Relaxed structures from a DFT study of interstitial H near the interface of Al2O3 on Al0.25Ga0.75N(0001)

They can include metastable forms and reference structures, such as a clean host or a free molecule. Learned potentials proposed many of the starting structures, and made any amorphous part.

A periodic cell (Al71Ga56H5N75O79, charge +1), relaxed in r2SCAN:
286
Lattice="11.4785 0 0 -0.4415 11.47 0 -0.3357 -0.4538 23.5157" pbc="T T T"
N 3.488 0.885 0.018
N 5.573 3.177 0.038
N 2.525 4 0.125
N 10.945 4.795 0.12
N 7.838 5.495 0.067
N 0.797 10.09 0.064
N 0.352 1.683 0.198
N 8.718 2.399 0.153
N 4.707 6.29 0.204
N 6.915 8.593 0.185
N 6.532 0.164 0.316
N 1.73 7.08 0.279
N 10.035 7.843 0.328
N 3.943 9.327 0.255
N 9.11 10.921 0.332
Al 5.171 1.457 0.727
Ga 2.177 2.178 0.723
Ga 7.344 3.719 0.688
Ga 10.471 3.005 0.751
Ga 4.319 4.463 0.767
Ga 1.216 5.254 0.807
Ga 9.565 6 0.811
Ga 6.535 6.764 0.78
Al 3.482 7.573 0.845
Ga 2.562 10.622 0.76
Ga 10.953 11.339 0.806
Al 8.279 0.719 0.88
Ga 0.35 8.352 0.852
Ga 8.661 9.092 0.9
Al 5.661 9.837 0.859
N 5.168 1.392 2.672
N 2.15 2.167 2.699
N 10.511 2.968 2.706
N 7.393 3.726 2.689
N 4.312 4.489 2.727
N 6.519 6.798 2.738
N 3.394 7.559 2.733
N 5.656 9.892 2.747
N 2.548 10.668 2.722
N 10.945 11.371 2.749
N 8.235 0.682 2.76
N 1.236 5.303 2.76
N 9.607 6.013 2.767
N 0.389 8.306 2.794
N 8.72 9.09 2.818
Al 6.498 0.183 3.337
Al 3.44 0.931 3.332
Ga 0.363 1.696 3.348
Ga 8.73 2.474 3.348
Ga 5.634 3.192 3.316
Ga 2.545 3.973 3.337
Ga 4.748 6.282 3.348
Ga 3.865 9.363 3.344
Ga 10.946 4.745 3.375
Ga 7.827 5.501 3.355
Al 1.68 7.044 3.37
Ga 10.065 7.807 3.379
Ga 6.947 8.58 3.401
Ga 0.805 10.115 3.391
Ga 9.16 10.892 3.387
N 6.52 0.177 5.241
N 3.406 0.895 5.253
N 0.315 1.718 5.31
N 8.782 2.474 5.312
N 5.645 3.212 5.279
N 2.546 3.973 5.294
N 10.929 4.704 5.342
N 7.811 5.543 5.315
N 4.795 6.313 5.31
N 1.667 7.035 5.271
N 10.035 7.838 5.337
N 3.839 9.386 5.299
N 0.826 10.127 5.341
N 9.172 10.839 5.343
N 6.988 8.562 5.356
Ga 8.284 0.678 5.917
Ga 5.175 1.427 5.895
Ga 2.099 2.189 5.936
Al 10.506 2.951 5.933
Ga 7.415 3.73 5.906
Ga 4.321 4.505 5.882
Ga 1.229 5.254 5.934
Ga 9.607 6.024 5.91
Al 6.529 6.807 5.901
Ga 3.431 7.58 5.909
Ga 0.352 8.327 5.923
Al 8.732 9.088 5.92
Ga 5.632 9.867 5.908
Al 2.552 10.631 5.919
Ga 11.389 -0.084 5.954
N 10.504 2.896 7.848
N 4.277 4.495 7.83
N 6.536 6.81 7.795
N 8.753 9.103 7.824
N 2.572 10.606 7.824
N -0.056 -0.055 7.921
N 8.288 0.704 7.883
N 5.164 1.443 7.851
N 2.063 2.226 7.922
N 7.443 3.698 7.87
N 1.265 5.224 7.917
N 9.625 6.011 7.869
N 3.438 7.622 7.868
N 0.36 8.316 7.878
N 5.588 9.874 7.862
Al 8.755 2.446 8.447
Ga 5.63 3.232 8.427
Ga 7.835 5.522 8.437
Ga 4.761 6.298 8.406
Ga 6.964 8.62 8.432
Ga 6.505 0.19 8.493
Ga 3.401 0.92 8.503
Al 0.338 1.684 8.533
Al 2.582 3.966 8.47
Ga 10.932 4.704 8.458
Ga 1.686 7.051 8.497
Ga 10.069 7.81 8.464
Al 3.86 9.377 8.466
Ga 0.816 10.096 8.527
Ga 9.196 10.889 8.497
N 8.784 2.468 10.337
N 4.781 6.28 10.331
N 5.612 3.269 10.374
N 2.665 3.977 10.387
N 10.904 4.677 10.446
N 7.82 5.54 10.417
N 10.08 7.779 10.43
N 6.944 8.699 10.377
N 3.86 9.413 10.368
N 6.464 0.203 10.462
N 3.374 0.888 10.48
N 0.309 1.681 10.49
N 1.701 7.025 10.481
N 0.856 10.045 10.5
N 9.213 10.885 10.458
Ga 7.409 3.698 10.883
Ga 1.258 5.197 10.889
Ga 9.597 6.008 10.947
Ga 5.127 1.51 11.023
Al 10.463 2.919 11.042
Al 4.392 4.563 10.98
Ga 6.503 6.884 10.954
Ga 3.503 7.598 10.969
Ga 8.747 9.108 10.997
Al 5.596 9.908 10.989
Ga 8.277 0.688 11.056
Ga 2.093 2.225 11.056
Ga 0.361 8.261 11.143
Al 2.56 10.599 11.111
Ga -0.053 -0.181 11.176
H 8.27 0.781 12.591
O 4.744 4.769 12.742
O 1.14 4.978 12.719
O 6.632 7.315 12.746
O 5.351 9.885 12.733
O 4.764 2.034 12.847
O 7.383 3.519 12.764
O 3.886 7.469 12.774
O 9.094 8.915 12.813
O 10.403 2.971 12.87
H 8.133 5.393 12.879
O 2.6 10.78 12.909
O 1.886 2.415 12.981
O 8.885 5.995 13.045
O 0.213 7.856 13.044
O -0.238 10.728 12.983
Al 5.693 3.408 13.626
Al 8.144 7.698 13.631
Al 0.523 3.533 13.658
Al 5.317 8.275 13.704
Al 8.764 2.834 13.77
Al 3.982 6.024 13.803
Al 0.824 6.358 13.791
Al 4.177 10.714 13.832
Al 10.6 9.212 13.935
Al 3.337 2.165 13.982
Al 1.15 11.165 14.187
O 8.691 1.258 14.623
O -0.396 5.362 14.603
O 2.4 6.165 14.648
O 5.542 0.386 14.818
O 4.154 3.547 14.839
O 6.95 8.569 14.78
O 5.106 6.759 14.915
O 4.241 9.29 14.87
O 3.093 0.697 14.995
Al 9.323 5.687 14.96
O 9.541 7.558 14.971
O 0.435 0.802 15.052
O 6.7 2.891 15.056
O 9.019 3.931 15.083
O 0.736 9.648 15.111
O 9.466 10.173 15.111
Al 10.168 0.431 15.267
Al 7.042 1.066 15.437
O 0.868 3.355 15.392
O 7.501 5.823 15.558
Al 7.997 9.547 15.879
Al 6.491 7.221 16.036
Al 7.468 4.098 16.21
Al -0.08 4.731 16.33
Al 4.506 0.757 16.36
Al 2.356 6.365 16.421
O 7.267 11.016 16.428
Al 0.557 1.923 16.556
Al 4.33 3.866 16.591
Al 4.024 9.036 16.567
O 2.506 8.112 16.724
O 10.311 1.276 16.782
O 9.748 5.694 16.828
Al 0.98 9.119 16.772
O 0.734 6.16 16.861
O 6.15 1.351 17.032
Al 9.637 7.477 16.965
O 7.975 8.158 16.992
O 3.805 2.269 17.13
O 5.916 4.397 17.237
O 5.297 7.94 17.228
O 3.257 5.122 17.285
O 10.79 8.792 17.297
O 3.951 10.667 17.3
O -0.2 3.408 17.544
O 8.487 3.7 17.677
Al 7.152 0.308 17.95
O 1.509 1.317 17.986
Al 9.614 2.383 17.954
O 1.556 9.808 18.358
Al 9.068 5.236 18.579
O 8.483 1.118 18.659
Al 3.268 2.236 18.819
O 9.715 7.112 18.864
Al 5.057 7.581 18.957
Al 10.278 9.23 18.987
Al 1.52 -0.08 19.104
Al 5.877 4.539 19.069
O 5.894 10.714 19.096
O 2.1 3.593 19.203
O 8.673 10.025 19.198
Al 4.08 10.574 19.227
O -0.636 10.935 19.189
Al 0.276 3.367 19.34
Al 2.914 5.223 19.25
O 4.638 5.915 19.3
O 3.732 8.734 19.256
O 1.677 6.564 19.352
O 3.392 0.526 19.47
O 10.557 2.066 19.481
O 4.781 3.181 19.532
O 10.642 4.845 19.485
Al 1.937 8.368 19.526
Al 9.841 0.4 19.573
O 7.517 5.123 19.576
Al -0.187 6.574 19.699
Al 7.102 9.608 19.726
O 6.492 8.014 19.802
O 0.111 8.428 19.948
O 1.577 -0.347 21.022
O 6.705 1.989 21.217
O 0.539 3.53 21.219
O 3.031 5.039 21.174
O 3.975 10.528 21.193
O 9.286 0.526 21.294
O 2.039 8.584 21.345
O 3.392 2.202 21.429
Al 5.216 2.844 21.426
O 5.781 4.674 21.415
O 8.925 3.766 21.47
Al 7.579 5.044 21.521
O 10.806 6.284 21.458
O 7.227 9.676 21.496
Al 3.173 0.375 21.557
O 8.009 6.841 21.603
O 4.812 7.555 21.589
O 10.012 9.196 21.615
Al 0.467 9.518 21.635
Al 10.584 4.461 21.725
Al 8.323 2.036 21.772
Al 2.229 3.555 21.761
Al 6.616 7.991 21.755
Al 4.457 5.809 21.854
Al 3.661 8.919 21.907
Al 9.618 7.457 22.017
Al 8.739 10.394 22.031
H 0.01 1.206 22.691
H 6.225 -0.308 22.805
H 1.36 6.647 22.774

A periodic cell (Al71Ga56H5N75O79, net moment 1 μB), relaxed in r2SCAN:
286
Lattice="11.4785 0 0 -0.4415 11.47 0 -0.3357 -0.4538 23.5157" pbc="T T T"
N 3.491 0.888 0.01
N 5.576 3.18 0.021
N 8.719 2.398 0.145
N 2.527 4.001 0.121
N 10.948 4.796 0.118
N 7.842 5.495 0.053
N 0.798 10.094 0.06
N 0.354 1.684 0.192
N 4.709 6.292 0.198
N 6.915 8.592 0.176
N 3.944 9.327 0.246
N 6.533 0.165 0.309
N 1.733 7.082 0.27
N 10.039 7.844 0.317
N 9.111 10.921 0.332
Al 5.173 1.46 0.725
Ga 2.178 2.179 0.727
Ga 7.348 3.721 0.689
Ga 10.473 3.004 0.753
Ga 4.32 4.464 0.769
Ga 1.22 5.257 0.811
Ga 9.567 6.002 0.813
Ga 6.538 6.763 0.782
Al 3.482 7.574 0.846
Ga 2.563 10.626 0.763
Ga 10.955 11.343 0.812
Al 8.279 0.72 0.882
Ga 0.353 8.353 0.853
Ga 8.663 9.09 0.901
Al 5.661 9.838 0.857
N 5.17 1.395 2.665
N 2.152 2.169 2.697
N 10.513 2.97 2.701
N 7.395 3.728 2.681
N 4.315 4.49 2.722
N 6.521 6.799 2.732
N 3.396 7.56 2.729
N 5.659 9.893 2.741
N 2.551 10.67 2.719
N 10.946 11.373 2.75
N 8.236 0.684 2.757
N 1.238 5.306 2.757
N 9.608 6.015 2.761
N 0.392 8.307 2.79
N 8.722 9.09 2.814
Al 6.5 0.184 3.339
Al 3.443 0.933 3.335
Ga 5.637 3.194 3.321
Ga 2.547 3.976 3.344
Ga 3.868 9.364 3.349
Ga 0.364 1.7 3.355
Ga 8.733 2.477 3.353
Ga 10.948 4.747 3.38
Ga 7.829 5.503 3.36
Ga 4.751 6.283 3.353
Al 1.682 7.046 3.376
Ga 10.067 7.807 3.385
Ga 6.949 8.58 3.406
Ga 0.807 10.116 3.397
Ga 9.161 10.892 3.393
N 6.523 0.177 5.239
N 3.41 0.895 5.252
N 0.316 1.723 5.312
N 8.787 2.477 5.311
N 5.648 3.213 5.279
N 2.549 3.977 5.295
N 10.931 4.705 5.339
N 7.813 5.545 5.314
N 4.8 6.315 5.31
N 1.669 7.037 5.272
N 10.037 7.839 5.335
N 3.844 9.386 5.3
N 0.83 10.127 5.342
N 9.174 10.838 5.345
N 6.992 8.561 5.357
Ga 8.287 0.681 5.923
Ga 5.18 1.429 5.902
Ga 2.103 2.192 5.941
Al 10.507 2.958 5.944
Ga 7.418 3.733 5.916
Ga 4.324 4.507 5.89
Ga 1.228 5.255 5.947
Ga 9.61 6.025 5.919
Al 6.533 6.807 5.91
Ga 3.433 7.58 5.917
Ga 0.352 8.327 5.935
Al 8.737 9.086 5.93
Ga 5.636 9.867 5.917
Al 2.556 10.631 5.922
Ga -0.086 -0.081 5.957
N 4.28 4.497 7.836
N 6.541 6.809 7.801
N 8.758 9.101 7.83
N 2.577 10.605 7.825
N -0.049 -0.049 7.919
N 8.291 0.709 7.886
N 5.168 1.445 7.857
N 2.067 2.229 7.924
N 10.504 2.904 7.856
N 7.446 3.7 7.874
N 1.263 5.225 7.927
N 9.627 6.011 7.865
N 3.443 7.624 7.875
N 0.357 8.316 7.887
N 5.593 9.875 7.871
Ga 5.636 3.236 8.438
Ga 4.767 6.3 8.417
Ga 6.97 8.617 8.442
Ga 6.512 0.193 8.5
Ga 3.403 0.92 8.504
Al 0.339 1.693 8.532
Al 8.758 2.45 8.458
Al 2.583 3.969 8.476
Ga 10.921 4.718 8.497
Ga 7.848 5.523 8.462
Ga 1.689 7.052 8.504
Ga 10.067 7.794 8.497
Al 3.864 9.378 8.473
Ga 0.818 10.096 8.53
Ga 9.202 10.89 8.492
N 8.788 2.472 10.349
N 4.785 6.281 10.345
N 5.613 3.267 10.385
N 2.672 3.979 10.393
N 7.824 5.535 10.42
N 6.95 8.693 10.389
N 3.867 9.414 10.378
N 9.225 10.892 10.445
N 6.477 0.203 10.474
N 3.377 0.884 10.482
N 0.313 1.69 10.488
N 10.894 4.695 10.48
N 1.707 7.029 10.491
N 10.073 7.762 10.452
N 0.862 10.048 10.503
Ga 7.414 3.715 10.909
Ga 1.251 5.197 10.883
Ga 5.13 1.506 11.019
Ga 2.097 2.227 11.049
Al 10.471 2.933 11.036
Al 4.397 4.564 10.985
Ga 6.523 6.862 10.96
Ga 3.506 7.595 10.975
Ga 8.766 9.115 10.98
Al 5.608 9.907 10.984
Ga 8.295 0.69 11.056
Ga 9.559 6.006 11.146
Ga 0.352 8.258 11.131
Al 2.563 10.599 11.114
Ga -0.044 -0.17 11.164
H 8.339 0.74 12.595
O 1.201 4.988 12.727
O 5.359 9.884 12.733
O 7.337 3.369 12.758
O 4.763 4.761 12.761
O 6.635 7.312 12.755
O 3.893 7.461 12.792
O 9.102 8.994 12.817
O 4.733 2.003 12.858
O 10.421 2.979 12.877
O 2.611 10.785 12.922
O 1.878 2.41 12.988
O 9.017 6.115 13.001
O -0.22 10.758 12.984
O 0.241 7.888 13.065
Al 8.209 7.683 13.539
Al 5.685 3.351 13.605
Al 8.773 2.83 13.718
Al 0.546 3.547 13.654
Al 5.336 8.279 13.678
Al 3.978 6.013 13.814
Al 0.864 6.381 13.767
Al 4.187 10.704 13.827
Al 10.624 9.247 13.907
Al 3.321 2.17 13.988
Al 1.164 11.186 14.18
O 8.694 1.286 14.644
O -0.331 5.349 14.595
H 6.737 5.745 14.695
Al 9.408 5.697 14.732
O 2.407 6.184 14.684
O 5.543 0.371 14.825
O 4.137 3.555 14.842
O 6.966 8.58 14.759
O 5.148 6.735 14.918
O 4.25 9.273 14.874
O 3.09 0.715 15.019
O 0.444 0.818 15.047
O 8.972 3.974 15.019
O 9.547 7.568 14.994
O 6.661 2.886 15.089
O 0.754 9.68 15.117
O 9.498 10.188 15.109
Al 10.181 0.445 15.252
Al 7.046 1.05 15.435
O 0.865 3.354 15.4
O 7.391 5.833 15.423
Al 8.036 9.541 15.841
Al 6.467 7.363 16.074
Al 7.503 4.016 16.223
Al -0.118 4.712 16.323
Al 4.505 0.763 16.358
O 7.28 10.991 16.418
Al 0.567 1.917 16.55
Al 2.303 6.354 16.454
Al 4.343 3.877 16.588
Al 3.974 9.052 16.568
O 2.469 8.107 16.738
O 10.324 1.253 16.787
O 9.641 5.665 16.754
Al 0.96 9.145 16.77
O 0.676 6.136 16.902
Al 9.645 7.447 16.916
O 6.164 1.331 17.036
O 7.953 8.125 16.968
O 3.828 2.28 17.139
O 5.948 4.421 17.225
O 5.258 7.98 17.244
O 3.254 5.126 17.285
O 10.771 8.791 17.278
O 3.932 10.677 17.301
O -0.217 3.391 17.54
O 8.497 3.657 17.674
Al 7.169 0.281 17.941
O 1.514 1.319 17.983
Al 9.634 2.354 17.961
O 1.544 9.817 18.356
Al 9.071 5.23 18.559
O 8.494 1.096 18.657
Al 3.277 2.243 18.823
O 9.717 7.081 18.815
Al 5.037 7.595 18.978
Al 10.275 9.223 18.968
Al 1.518 -0.073 19.106
Al 5.884 4.551 19.073
O 5.894 10.704 19.09
O 2.099 3.594 19.191
O 8.669 10.006 19.176
Al 4.077 10.582 19.23
O -0.638 10.925 19.186
Al 0.278 3.364 19.337
Al 2.921 5.219 19.252
O 4.641 5.92 19.286
O 1.688 6.562 19.345
O 3.715 8.746 19.259
O 3.393 0.532 19.468
O 10.57 2.05 19.489
O 4.782 3.195 19.523
O 10.645 4.836 19.453
Al 1.923 8.371 19.52
Al 9.845 0.386 19.579
O 7.53 5.117 19.559
Al -0.188 6.56 19.67
Al 7.103 9.603 19.726
O 6.492 8.01 19.792
O 0.099 8.409 19.922
O 1.574 -0.339 21.016
O 6.71 1.998 21.199
O 0.542 3.539 21.21
O 3.039 5.036 21.166
O 3.973 10.53 21.187
O 9.28 0.517 21.291
O 2.027 8.593 21.336
O 3.392 2.208 21.415
Al 5.221 2.849 21.432
O 5.788 4.684 21.394
O 10.799 6.275 21.432
O 8.933 3.764 21.459
Al 7.589 5.045 21.521
O 7.233 9.671 21.49
Al 3.173 0.381 21.56
O 8.014 6.843 21.587
O 4.806 7.558 21.568
O 10.016 9.196 21.603
Al 0.463 9.528 21.641
Al 10.587 4.459 21.736
Al 8.323 2.035 21.771
Al 2.23 3.557 21.764
Al 6.617 7.988 21.757
Al 4.46 5.811 21.856
Al 3.652 8.921 21.904
Al 9.625 7.455 22.01
Al 8.741 10.389 22.038
H 0.013 1.205 22.685
H 6.227 -0.306 22.799
H 1.362 6.648 22.765

A periodic cell (Al71Ga56H5N75O79, charge +1), relaxed in HSE06:
286
Lattice="11.4785 0 0 -0.4415 11.47 0 -0.3357 -0.4538 23.5157" pbc="T T T"
N 3.486 0.885 0.019
N 5.571 3.179 0.045
N 2.525 3.999 0.124
N 10.946 4.794 0.124
N 7.837 5.495 0.074
N 0.797 10.091 0.069
N 0.352 1.683 0.207
N 8.719 2.4 0.16
N 4.706 6.291 0.209
N 6.915 8.594 0.189
N 6.53 0.164 0.322
N 1.73 7.082 0.286
N 10.035 7.844 0.33
N 3.942 9.329 0.255
N 9.111 10.922 0.332
Al 5.169 1.458 0.729
Ga 2.179 2.179 0.726
Ga 7.343 3.719 0.69
Ga 10.472 3.005 0.756
Ga 4.315 4.465 0.769
Ga 1.218 5.255 0.808
Ga 9.566 6.001 0.811
Ga 6.533 6.765 0.782
Al 3.482 7.574 0.849
Ga 2.562 10.624 0.762
Ga 10.952 11.34 0.81
Al 8.278 0.718 0.884
Ga 0.35 8.352 0.855
Ga 8.661 9.094 0.9
Al 5.659 9.837 0.862
N 5.166 1.394 2.675
N 2.149 2.169 2.702
N 10.511 2.969 2.711
N 7.392 3.727 2.692
N 4.311 4.49 2.729
N 6.518 6.799 2.739
N 3.395 7.561 2.737
N 5.654 9.891 2.75
N 2.547 10.668 2.723
N 8.236 0.682 2.763
N 1.235 5.302 2.762
N 9.607 6.014 2.768
N 0.388 8.307 2.797
N 8.72 9.09 2.819
N 10.944 11.371 2.753
Al 6.497 0.183 3.336
Al 3.439 0.931 3.334
Ga 8.729 2.475 3.349
Ga 5.633 3.193 3.317
Ga 2.546 3.974 3.34
Ga 4.748 6.284 3.349
Ga 3.864 9.366 3.345
Ga 0.362 1.696 3.35
Ga 10.945 4.747 3.377
Ga 7.826 5.503 3.355
Al 1.679 7.045 3.37
Ga 10.064 7.807 3.38
Ga 6.947 8.579 3.401
Ga 0.805 10.117 3.394
Ga 9.159 10.89 3.388
N 6.52 0.178 5.24
N 3.404 0.897 5.255
N 0.314 1.719 5.311
N 8.781 2.475 5.313
N 5.644 3.213 5.279
N 2.546 3.974 5.296
N 10.928 4.706 5.343
N 7.811 5.544 5.316
N 4.794 6.314 5.311
N 1.667 7.036 5.272
N 10.035 7.838 5.338
N 3.839 9.387 5.299
N 0.825 10.128 5.342
N 9.172 10.84 5.345
N 6.987 8.563 5.356
Ga 8.285 0.678 5.916
Ga 5.175 1.428 5.892
Ga 2.097 2.191 5.937
Al 10.505 2.952 5.931
Ga 7.413 3.731 5.905
Ga 4.321 4.506 5.883
Ga 1.229 5.253 5.933
Ga 9.605 6.025 5.911
Al 6.528 6.808 5.9
Ga 3.431 7.582 5.908
Ga 0.353 8.329 5.922
Al 8.732 9.089 5.92
Ga 5.631 9.869 5.906
Al 2.552 10.632 5.918
Ga 11.389 -0.082 5.955
N 5.163 1.444 7.849
N 10.504 2.897 7.846
N 4.276 4.496 7.83
N 6.535 6.811 7.795
N 8.753 9.106 7.824
N 2.571 10.608 7.823
N -0.056 -0.054 7.921
N 8.287 0.706 7.882
N 2.063 2.227 7.921
N 7.44 3.701 7.868
N 1.265 5.226 7.916
N 9.625 6.012 7.869
N 3.437 7.622 7.868
N 0.361 8.318 7.877
N 5.588 9.876 7.86
Al 8.754 2.449 8.441
Ga 5.627 3.232 8.426
Ga 7.834 5.523 8.433
Ga 4.76 6.299 8.405
Ga 6.962 8.622 8.428
Ga 6.503 0.191 8.492
Ga 3.4 0.921 8.5
Al 0.337 1.686 8.532
Al 2.581 3.968 8.469
Ga 10.932 4.703 8.454
Ga 1.686 7.052 8.496
Ga 10.069 7.813 8.46
Al 3.86 9.379 8.461
Ga 0.817 10.096 8.526
Ga 9.196 10.892 8.496
N 8.783 2.475 10.329
N 4.782 6.28 10.331
N 5.611 3.269 10.371
N 2.663 3.979 10.387
N 10.903 4.681 10.441
N 7.819 5.543 10.414
N 10.08 7.78 10.427
N 6.944 8.702 10.373
N 3.859 9.414 10.363
N 6.465 0.205 10.459
N 3.374 0.891 10.476
N 0.309 1.682 10.491
N 1.701 7.025 10.479
N 0.856 10.044 10.498
N 9.214 10.887 10.457
Ga 7.407 3.702 10.882
Ga 1.256 5.197 10.89
Ga 9.595 6.009 10.933
Ga 8.279 0.694 11.044
Ga 5.126 1.51 11.018
Al 10.461 2.923 11.037
Al 4.391 4.563 10.979
Ga 6.503 6.888 10.952
Ga 3.504 7.598 10.964
Ga 8.748 9.108 10.994
Al 5.594 9.911 10.984
Ga 2.093 2.227 11.055
Ga 0.361 8.259 11.142
Al 2.56 10.601 11.106
Ga -0.051 -0.181 11.172
H 8.277 0.811 12.584
O 4.735 4.765 12.747
O 1.126 4.976 12.718
O 6.636 7.328 12.74
O 5.344 9.891 12.728
O 4.766 2.031 12.84
O 7.377 3.522 12.76
O 3.894 7.474 12.766
O 9.1 8.912 12.81
O 10.399 2.973 12.865
H 8.132 5.398 12.885
O 2.6 10.782 12.904
O 1.893 2.418 12.981
O 8.879 6 13.047
O 0.217 7.854 13.043
O -0.233 10.728 12.981
Al 5.69 3.401 13.627
Al 8.148 7.7 13.63
Al 0.519 3.527 13.653
Al 5.321 8.283 13.699
Al 8.755 2.837 13.769
Al 3.99 6.037 13.796
Al 0.822 6.355 13.793
Al 4.171 10.718 13.833
Al 10.605 9.215 13.93
Al 3.345 2.153 13.977
Al 1.15 11.158 14.189
O 8.697 1.259 14.619
O -0.402 5.371 14.605
O 2.406 6.163 14.639
O 5.545 0.386 14.815
O 4.165 3.522 14.845
O 6.956 8.572 14.775
O 5.112 6.77 14.907
O 4.246 9.294 14.868
O 3.103 0.684 14.987
Al 9.319 5.693 14.963
O 9.532 7.561 14.975
O 0.441 0.796 15.06
O 6.713 2.888 15.05
O 9.014 3.939 15.078
O 0.732 9.642 15.112
O 9.474 10.176 15.104
Al 10.172 0.433 15.266
Al 7.048 1.062 15.431
O 0.845 3.351 15.387
O 7.499 5.826 15.573
Al 8.009 9.544 15.868
Al 6.495 7.231 16.03
Al 7.472 4.098 16.211
Al -0.086 4.73 16.325
Al 4.516 0.749 16.358
Al 2.361 6.354 16.414
O 7.279 11.013 16.416
Al 0.554 1.924 16.559
Al 4.336 3.85 16.595
Al 4.024 9.031 16.564
O 2.507 8.105 16.716
O 10.313 1.282 16.777
O 9.749 5.693 16.828
O 0.741 6.152 16.85
Al 0.977 9.104 16.77
O 6.159 1.338 17.024
Al 9.63 7.473 16.97
O 7.975 8.166 16.99
O 3.812 2.255 17.137
O 5.919 4.381 17.241
O 5.296 7.937 17.227
O 3.262 5.113 17.28
O 10.787 8.784 17.301
O 3.954 10.661 17.299
O -0.196 3.41 17.547
O 8.493 3.7 17.676
Al 7.162 0.295 17.938
O 1.507 1.321 17.994
Al 9.617 2.382 17.953
O 1.548 9.8 18.355
O 8.49 1.108 18.649
Al 9.07 5.229 18.582
Al 3.267 2.233 18.823
O 9.713 7.099 18.863
Al 5.054 7.583 18.957
Al 10.286 9.236 18.987
Al 1.523 -0.084 19.102
Al 5.877 4.537 19.07
O 5.899 10.71 19.09
O 2.102 3.591 19.211
O 8.68 10.021 19.214
Al 4.081 10.569 19.224
O -0.635 10.938 19.191
Al 0.276 3.366 19.341
Al 2.916 5.221 19.251
O 4.639 5.915 19.296
O 3.728 8.733 19.256
O 1.673 6.562 19.352
O 3.39 0.52 19.469
O 10.553 2.068 19.48
O 4.778 3.184 19.537
O 10.642 4.841 19.49
Al 1.932 8.366 19.527
Al 9.841 0.401 19.575
O 7.517 5.113 19.58
Al -0.193 6.57 19.7
Al 7.105 9.608 19.731
O 6.483 8.02 19.809
O 0.106 8.423 19.951
O 1.58 -0.352 21.02
O 6.706 2.004 21.228
O 0.54 3.532 21.22
O 3.035 5.038 21.175
O 3.973 10.525 21.19
O 9.28 0.528 21.296
O 2.036 8.583 21.345
O 3.393 2.198 21.429
Al 5.215 2.85 21.431
O 5.779 4.677 21.421
O 8.926 3.767 21.481
Al 7.578 5.042 21.526
O 10.798 6.282 21.457
O 7.23 9.673 21.499
Al 3.173 0.371 21.556
O 8.005 6.841 21.608
O 4.81 7.555 21.594
O 10.016 9.196 21.624
Al 0.468 9.518 21.639
Al 10.583 4.461 21.727
Al 8.32 2.039 21.781
Al 2.232 3.554 21.757
Al 6.613 7.991 21.759
Al 4.456 5.81 21.858
Al 3.657 8.918 21.906
Al 9.615 7.458 22.019
Al 8.74 10.394 22.03
H 0.009 1.208 22.703
H 6.224 -0.31 22.814
H 1.364 6.651 22.783
